Relaxed structures: GaTaO4

In GaTaO4, one Ta atom in 8 was replaced by Na, Ag or Bi. All runs used one cell of 48 atoms, in which the atoms and the lattice relaxed.

Na substituting for Ta in GaTaO4 (P2/c), 1 in 8, spin-polarized, relaxed in r2SCAN:
{"group": "C2", "cell": {"a": 13.564, "b": 11.249, "c": 9.21, "beta": 132.3}, "sites": [["Ga", "4c", 0.0021, 0.454, 0.7488], ["Ga", "4c", 0.0056, 0.9567, 0.2616], ["Ga", "4c", 0.2461, 0.297, 0.486], ["Ga", "4c", 0.2498, 0.2976, 0.0031], ["Na", "2a", 0, 0.7127, 0], ["O", "4c", 0.0731, 0.0659, 0.6788], ["O", "4c", 0.078, 0.8127, 0.7216], ["O", "4c", 0.0822, 0.3196, 0.7186], ["O", "4c", 0.0825, 0.3154, 0.2183], ["O", "4c", 0.0854, 0.5669, 0.6976], ["O", "4c", 0.0855, 0.0676, 0.2008], ["O", "4c", 0.086, 0.5575, 0.2108], ["O", "4c", 0.0947, 0.8268, 0.2454], ["O", "4c", 0.1621, 0.9328, 0.0262], ["O", "4c", 0.1637, 0.1816, 0.0509], ["O", "4c", 0.1659, 0.9343, 0.5419], ["O", "4c", 0.1667, 0.6829, 0.5567], ["O", "4c", 0.1667, 0.4317, 0.0301], ["O", "4c", 0.1669, 0.186, 0.5538], ["O", "4c", 0.1681, 0.4317, 0.5353], ["O", "4c", 0.1936, 0.6768, 0.0696], ["Ta", "2a", 0, 0.2126, 0], ["Ta", "2b", 0, 0.2179, 0.5], ["Ta", "2b", 0, 0.7113, 0.5], ["Ta", "4c", 0.2341, 0.5423, 0.2404], ["Ta", "4c", 0.2479, 0.035, 0.2466]]}

Na substituting for Ta in GaTaO4 (P2/c), 1 in 8, spin-polarized, relaxed in PBEsol:
{"group": "C2", "cell": {"a": 13.528, "b": 11.246, "c": 9.237, "beta": 132.27}, "sites": [["Ga", "4c", 0.0018, 0.4536, 0.7484], ["Ga", "4c", 0.006, 0.9576, 0.2634], ["Ga", "4c", 0.2481, 0.2968, 0.4883], ["Ga", "4c", 0.2492, 0.2967, 0.0015], ["Na", "2a", 0, 0.7185, 0], ["O", "4c", 0.0762, 0.0674, 0.6847], ["O", "4c", 0.0774, 0.8114, 0.7214], ["O", "4c", 0.0816, 0.3189, 0.7172], ["O", "4c", 0.0836, 0.3157, 0.2196], ["O", "4c", 0.0846, 0.0699, 0.2001], ["O", "4c", 0.0853, 0.5581, 0.2096], ["O", "4c", 0.0857, 0.5664, 0.6969], ["O", "4c", 0.095, 0.8302, 0.2485], ["O", "4c", 0.1625, 0.932, 0.0263], ["O", "4c", 0.164, 0.1805, 0.0518], ["O", "4c", 0.1647, 0.9347, 0.5452], ["O", "4c", 0.1663, 0.4303, 0.0294], ["O", "4c", 0.1673, 0.6815, 0.5583], ["O", "4c", 0.1674, 0.1847, 0.554], ["O", "4c", 0.1681, 0.4323, 0.5345], ["O", "4c", 0.1924, 0.6759, 0.0673], ["Ta", "2a", 0, 0.214, 0], ["Ta", "2b", 0, 0.2155, 0.5], ["Ta", "2b", 0, 0.7086, 0.5], ["Ta", "4c", 0.2339, 0.5431, 0.2377], ["Ta", "4c", 0.2459, 0.034, 0.2454]]}

Na substituting for Ta in GaTaO4 (P2/c), 1 in 8, spin-polarized, relaxed in r2SCAN+rVV10:
{"group": "C2", "cell": {"a": 13.518, "b": 11.216, "c": 9.186, "beta": 132.26}, "sites": [["Ga", "4c", 0.0021, 0.4541, 0.7489], ["Ga", "4c", 0.0054, 0.9568, 0.2612], ["Ga", "4c", 0.2463, 0.2966, 0.4866], ["Ga", "4c", 0.2499, 0.2975, 0.0031], ["Na", "2a", 0, 0.7127, 0], ["O", "4c", 0.0736, 0.0661, 0.6796], ["O", "4c", 0.0782, 0.8131, 0.7219], ["O", "4c", 0.0828, 0.3161, 0.2185], ["O", "4c", 0.0828, 0.3199, 0.7191], ["O", "4c", 0.0854, 0.5672, 0.6979], ["O", "4c", 0.0854, 0.0681, 0.2012], ["O", "4c", 0.0858, 0.5586, 0.2112], ["O", "4c", 0.0949, 0.8271, 0.2444], ["O", "4c", 0.1618, 0.9322, 0.0262], ["O", "4c", 0.1638, 0.1813, 0.0505], ["O", "4c", 0.1653, 0.9336, 0.5416], ["O", "4c", 0.1665, 0.4313, 0.0302], ["O", "4c", 0.1668, 0.1855, 0.5531], ["O", "4c", 0.1668, 0.6825, 0.5563], ["O", "4c", 0.1676, 0.4313, 0.5348], ["O", "4c", 0.1929, 0.6764, 0.0686], ["Ta", "2a", 0, 0.2131, 0], ["Ta", "2b", 0, 0.2181, 0.5], ["Ta", "2b", 0, 0.7117, 0.5], ["Ta", "4c", 0.2341, 0.5421, 0.2406], ["Ta", "4c", 0.2479, 0.0348, 0.2468]]}

Ag substituting for Ta in GaTaO4 (P2/c), 1 in 8, relaxed in r2SCAN:
{"group": "C2", "cell": {"a": 13.496, "b": 11.13, "c": 9.172, "beta": 132.49}, "sites": [["Ag", "2a", 0, 0.7028, 0], ["Ga", "4c", 0.0004, 0.9526, 0.7556], ["Ga", "4c", 0.0025, 0.4556, 0.7505], ["Ga", "4c", 0.2487, 0.7953, 0.9983], ["Ga", "4c", 0.249, 0.7919, 0.4961], ["O", "4c", 0.0843, 0.0701, 0.1988], ["O", "4c", 0.0844, 0.8178, 0.7204], ["O", "4c", 0.0852, 0.0668, 0.6998], ["O", "4c", 0.0857, 0.3181, 0.7211], ["O", "4c", 0.086, 0.3199, 0.2222], ["O", "4c", 0.0861, 0.5679, 0.6995], ["O", "4c", 0.0873, 0.5695, 0.2058], ["O", "4c", 0.0905, 0.8241, 0.2192], ["O", "4c", 0.1626, 0.4328, 0.5268], ["O", "4c", 0.1627, 0.1806, 0.5476], ["O", "4c", 0.1641, 0.4314, 0.0302], ["O", "4c", 0.1645, 0.932, 0.5257], ["O", "4c", 0.1648, 0.1831, 0.0508], ["O", "4c", 0.1654, 0.6824, 0.5515], ["O", "4c", 0.1671, 0.9335, 0.029], ["O", "4c", 0.1708, 0.6805, 0.0556], ["Ta", "2a", 0, 0.2172, 0], ["Ta", "2b", 0, 0.2156, 0.5], ["Ta", "2b", 0, 0.7134, 0.5], ["Ta", "4c", 0.2469, 0.0348, 0.7477], ["Ta", "4c", 0.2483, 0.035, 0.2497]]}

Ag substituting for Ta in GaTaO4 (P2/c), 1 in 8, relaxed in PBEsol:
{"group": "C2", "cell": {"a": 13.501, "b": 11.124, "c": 9.182, "beta": 132.53}, "sites": [["Ag", "2a", 0, 0.703, 0], ["Ga", "4c", 0.0003, 0.9524, 0.7555], ["Ga", "4c", 0.0027, 0.4557, 0.751], ["Ga", "4c", 0.2486, 0.7949, 0.9983], ["Ga", "4c", 0.2489, 0.7916, 0.4958], ["O", "4c", 0.084, 0.8176, 0.7201], ["O", "4c", 0.0843, 0.0708, 0.1988], ["O", "4c", 0.0853, 0.0673, 0.6999], ["O", "4c", 0.0858, 0.318, 0.721], ["O", "4c", 0.0861, 0.3201, 0.2221], ["O", "4c", 0.0864, 0.5682, 0.6996], ["O", "4c", 0.0876, 0.5705, 0.206], ["O", "4c", 0.0914, 0.825, 0.2184], ["O", "4c", 0.1623, 0.4329, 0.5265], ["O", "4c", 0.1623, 0.1799, 0.5471], ["O", "4c", 0.1642, 0.431, 0.0306], ["O", "4c", 0.1647, 0.932, 0.5259], ["O", "4c", 0.1648, 0.1825, 0.0511], ["O", "4c", 0.1654, 0.6819, 0.5517], ["O", "4c", 0.1673, 0.9336, 0.0289], ["O", "4c", 0.1705, 0.68, 0.0557], ["Ta", "2a", 0, 0.2169, 0], ["Ta", "2b", 0, 0.2152, 0.5], ["Ta", "2b", 0, 0.7126, 0.5], ["Ta", "4c", 0.247, 0.035, 0.7476], ["Ta", "4c", 0.248, 0.0351, 0.2496]]}

Ag substituting for Ta in GaTaO4 (P2/c), 1 in 8, relaxed in r2SCAN+rVV10:
{"group": "C2", "cell": {"a": 13.452, "b": 11.094, "c": 9.151, "beta": 132.43}, "sites": [["Ag", "2a", 0, 0.703, 0], ["Ga", "4c", 0.0005, 0.9529, 0.7557], ["Ga", "4c", 0.0024, 0.4558, 0.7505], ["Ga", "4c", 0.2487, 0.795, 0.9984], ["Ga", "4c", 0.2489, 0.7917, 0.4959], ["O", "4c", 0.0842, 0.0706, 0.1991], ["O", "4c", 0.0847, 0.8183, 0.7206], ["O", "4c", 0.0851, 0.0672, 0.7002], ["O", "4c", 0.0861, 0.3185, 0.7214], ["O", "4c", 0.0861, 0.5682, 0.6999], ["O", "4c", 0.0865, 0.3205, 0.2226], ["O", "4c", 0.0873, 0.57, 0.2062], ["O", "4c", 0.0906, 0.8244, 0.2187], ["O", "4c", 0.1622, 0.4323, 0.5266], ["O", "4c", 0.1627, 0.1801, 0.5472], ["O", "4c", 0.1637, 0.4309, 0.0301], ["O", "4c", 0.1641, 0.9315, 0.5252], ["O", "4c", 0.1649, 0.1827, 0.0505], ["O", "4c", 0.1655, 0.682, 0.5512], ["O", "4c", 0.1669, 0.9331, 0.0288], ["O", "4c", 0.1708, 0.6803, 0.0554], ["Ta", "2a", 0, 0.2176, 0], ["Ta", "2b", 0, 0.2159, 0.5], ["Ta", "2b", 0, 0.7137, 0.5], ["Ta", "4c", 0.2469, 0.0343, 0.7475], ["Ta", "4c", 0.2482, 0.0346, 0.2497]]}

Bi substituting for Ta in GaTaO4 (P2/c), 1 in 8, relaxed in r2SCAN:
{"group": "C2", "cell": {"a": 13.495, "b": 11.179, "c": 9.221, "beta": 132.4}, "sites": [["Bi", "2a", 0, 0.7149, 0], ["Ga", "4c", 0.0007, 0.4561, 0.7497], ["Ga", "4c", 0.0007, 0.9557, 0.2496], ["Ga", "4c", 0.2472, 0.2922, 0.4958], ["Ga", "4c", 0.2492, 0.2945, 0.0016], ["O", "4c", 0.083, 0.0678, 0.698], ["O", "4c", 0.0847, 0.3183, 0.2205], ["O", "4c", 0.0847, 0.8176, 0.7198], ["O", "4c", 0.0848, 0.0701, 0.1994], ["O", "4c", 0.0848, 0.3184, 0.7205], ["O", "4c", 0.0858, 0.5676, 0.699], ["O", "4c", 0.0891, 0.5661, 0.205], ["O", "4c", 0.0942, 0.8279, 0.2336], ["O", "4c", 0.1625, 0.4328, 0.5267], ["O", "4c", 0.164, 0.9315, 0.0286], ["O", "4c", 0.1642, 0.1811, 0.5511], ["O", "4c", 0.1648, 0.9313, 0.5306], ["O", "4c", 0.1648, 0.4313, 0.0292], ["O", "4c", 0.165, 0.1816, 0.0521], ["O", "4c", 0.1656, 0.6815, 0.5521], ["O", "4c", 0.1733, 0.6797, 0.0532], ["Ta", "2a", 0, 0.2152, 0], ["Ta", "2b", 0, 0.2172, 0.5], ["Ta", "2b", 0, 0.7138, 0.5], ["Ta", "4c", 0.2454, 0.0328, 0.7475], ["Ta", "4c", 0.2491, 0.0336, 0.2503]]}

Bi substituting for Ta in GaTaO4 (P2/c), 1 in 8, relaxed in PBEsol:
{"group": "C2", "cell": {"a": 13.501, "b": 11.179, "c": 9.232, "beta": 132.43}, "sites": [["Bi", "2a", 0, 0.7155, 0], ["Ga", "4c", 0.0006, 0.9559, 0.2498], ["Ga", "4c", 0.0011, 0.4563, 0.75], ["Ga", "4c", 0.2467, 0.2919, 0.4951], ["Ga", "4c", 0.2493, 0.2943, 0.002], ["O", "4c", 0.083, 0.0685, 0.6978], ["O", "4c", 0.0843, 0.8174, 0.7194], ["O", "4c", 0.0844, 0.3184, 0.22], ["O", "4c", 0.0847, 0.0709, 0.1995], ["O", "4c", 0.0849, 0.3183, 0.7206], ["O", "4c", 0.0862, 0.5679, 0.699], ["O", "4c", 0.0897, 0.5666, 0.2058], ["O", "4c", 0.0956, 0.8295, 0.2341], ["O", "4c", 0.1621, 0.4329, 0.5263], ["O", "4c", 0.164, 0.9314, 0.0285], ["O", "4c", 0.164, 0.1805, 0.551], ["O", "4c", 0.1648, 0.931, 0.5309], ["O", "4c", 0.165, 0.4311, 0.0296], ["O", "4c", 0.1651, 0.1808, 0.0526], ["O", "4c", 0.1656, 0.6809, 0.5523], ["O", "4c", 0.1736, 0.6787, 0.0531], ["Ta", "2a", 0, 0.2147, 0], ["Ta", "2b", 0, 0.2169, 0.5], ["Ta", "2b", 0, 0.713, 0.5], ["Ta", "4c", 0.2455, 0.0331, 0.7474], ["Ta", "4c", 0.2487, 0.0336, 0.2503]]}

Bi substituting for Ta in GaTaO4 (P2/c), 1 in 8, relaxed in r2SCAN+rVV10:
{"group": "C2", "cell": {"a": 13.45, "b": 11.142, "c": 9.202, "beta": 132.34}, "sites": [["Bi", "2a", 0, 0.7154, 0], ["Ga", "4c", 0.0006, 0.956, 0.2497], ["Ga", "4c", 0.0008, 0.4564, 0.7499], ["Ga", "4c", 0.2471, 0.2921, 0.4958], ["Ga", "4c", 0.2492, 0.2943, 0.0017], ["O", "4c", 0.083, 0.0683, 0.6982], ["O", "4c", 0.0847, 0.0706, 0.1998], ["O", "4c", 0.0849, 0.818, 0.72], ["O", "4c", 0.085, 0.3188, 0.2206], ["O", "4c", 0.0853, 0.3188, 0.721], ["O", "4c", 0.0859, 0.5679, 0.6993], ["O", "4c", 0.0891, 0.5667, 0.2054], ["O", "4c", 0.0947, 0.8285, 0.2335], ["O", "4c", 0.1619, 0.4322, 0.5263], ["O", "4c", 0.1636, 0.931, 0.0282], ["O", "4c", 0.1642, 0.1807, 0.5508], ["O", "4c", 0.1644, 0.9308, 0.5303], ["O", "4c", 0.1644, 0.4308, 0.0291], ["O", "4c", 0.1651, 0.1811, 0.0519], ["O", "4c", 0.1657, 0.6811, 0.5518], ["O", "4c", 0.1732, 0.6792, 0.0528], ["Ta", "2a", 0, 0.2156, 0], ["Ta", "2b", 0, 0.2176, 0.5], ["Ta", "2b", 0, 0.714, 0.5], ["Ta", "4c", 0.2455, 0.0324, 0.7474], ["Ta", "4c", 0.2489, 0.033, 0.2503]]}
